Relaxed crystal structures

InGeBi (Pnma), relaxed in r2SCAN+rVV10:
{"group": "Pnma", "cell": {"a": 10.096, "b": 3.344, "c": 9.396}, "sites": [["In", "4c", 0.0619, 0.25, 0.1275], ["Ge", "4c", 0.0903, 0.25, 0.6799], ["Bi", "4c", 0.3093, 0.25, 0.9246]]}

InSnSb (Pnma), relaxed in r2SCAN+rVV10:
{"group": "Pnma", "cell": {"a": 10.913, "b": 3.246, "c": 9.336}, "sites": [["In", "4c", 0.0914, 0.25, 0.1021], ["Sn", "4c", 0.0877, 0.25, 0.6907], ["Sb", "4c", 0.3106, 0.25, 0.9079]]}

GaSnBi (Pnma), relaxed in r2SCAN+rVV10:
{"group": "Pnma", "cell": {"a": 11.242, "b": 3.248, "c": 8.888}, "sites": [["Ga", "4c", 0.0776, 0.25, 0.0819], ["Sn", "4c", 0.0661, 0.25, 0.7132], ["Bi", "4c", 0.2926, 0.25, 0.9168]]}

InPbBi (Pnma), relaxed in r2SCAN+rVV10:
{"group": "Pnma", "cell": {"a": 11.76, "b": 3.365, "c": 9.223}, "sites": [["In", "4c", 0.0938, 0.25, 0.0941], ["Pb", "4c", 0.084, 0.25, 0.6975], ["Bi", "4c", 0.3091, 0.25, 0.9023]]}

InSnBi (I41md), relaxed in r2SCAN+rVV10:
{"group": "I4_1md", "cell": {"a": 4.76, "c": 19.692}, "sites": [["In", "4a", 0, 0, 0], ["Sn", "4a", 0, 0, 0.3244], ["Bi", "4a", 0, 0, 0.6637]]}

InSnBi (I41md), relaxed in PBEsol:
{"group": "I4_1md", "cell": {"a": 4.759, "c": 19.735}, "sites": [["In", "4a", 0, 0, 0], ["Sn", "4a", 0, 0, 0.3247], ["Bi", "4a", 0, 0, 0.6638]]}

InSnBi (Pnma), relaxed in PBEsol:
{"group": "Pnma", "cell": {"a": 11.507, "b": 3.297, "c": 9.064}, "sites": [["In", "4c", 0.0996, 0.25, 0.0924], ["Sn", "4c", 0.0986, 0.25, 0.7184], ["Bi", "4c", 0.3347, 0.25, 0.9084]]}
